Relaxed structures from a DFT study of gaseous MoCp(NH2)2; name: diamido(cyclopentadienyl)molybdenum

They can include metastable forms and fragments. An ion may have rearranged or come apart. Learned potentials proposed many of the starting structures.

The neutral form of MoCp(NH2)2 (5 C, 9 H, 1 Mo and 2 N atoms, quartet), relaxed in ωB97X-D3(BJ):
17
pbc="F F F"
Mo -0.452 0.065 -0.39
C 1.254 -1.313 0.563
C 1.86 -0.14 0.045
C 1.372 0.982 0.796
C 0.468 0.496 1.776
C 0.363 -0.917 1.605
H 1.414 -2.332 0.212
H 2.588 -0.095 -0.765
H 1.668 2.022 0.652
H -0.075 1.095 2.507
H -0.261 -1.585 2.199
N -1.975 1.325 -0.61
H -2.632 1.313 -1.379
H -2.208 2.087 0.013
N -1.017 -0.829 -2.075
H -1.813 -0.558 -2.637
H -0.554 -1.614 -2.512

The cation of MoCp(NH2)2 (5 C, 9 H, 1 Mo and 2 N atoms, charge +1, triplet), relaxed in ωB97X-D3(BJ):
17
pbc="F F F"
Mo -0.547 0.128 -0.46
C 1.167 -1.31 0.481
C 1.801 -0.16 -0.029
C 1.306 0.979 0.7
C 0.393 0.513 1.685
C 0.256 -0.895 1.51
H 1.304 -2.335 0.132
H 2.537 -0.127 -0.834
H 1.621 2.013 0.552
H -0.136 1.124 2.417
H -0.382 -1.556 2.099
N -1.928 1.444 -0.457
H -2.23 1.966 -1.277
H -2.376 1.835 0.368
N -0.859 -0.942 -2.013
H -1.778 -1.257 -2.317
H -0.148 -1.42 -2.558

The anion of MoCp(NH2)2 (5 C, 9 H, 1 Mo and 2 N atoms, charge -1, triplet), relaxed in ωB97X-D3(BJ):
17
pbc="F F F"
Mo -0.407 0.087 -0.394
C 1.27 -1.284 0.53
C 1.936 -0.11 0.073
C 1.443 0.997 0.832
C 0.476 0.501 1.752
C 0.321 -0.915 1.548
H 1.416 -2.292 0.136
H 2.696 -0.058 -0.707
H 1.764 2.034 0.725
H -0.096 1.104 2.461
H -0.261 -1.598 2.166
N -2.011 1.348 -0.596
H -2.704 1.268 -1.331
H -2.29 2.093 0.028
N -1.039 -0.868 -2.095
H -1.879 -0.618 -2.604
H -0.635 -1.689 -2.525
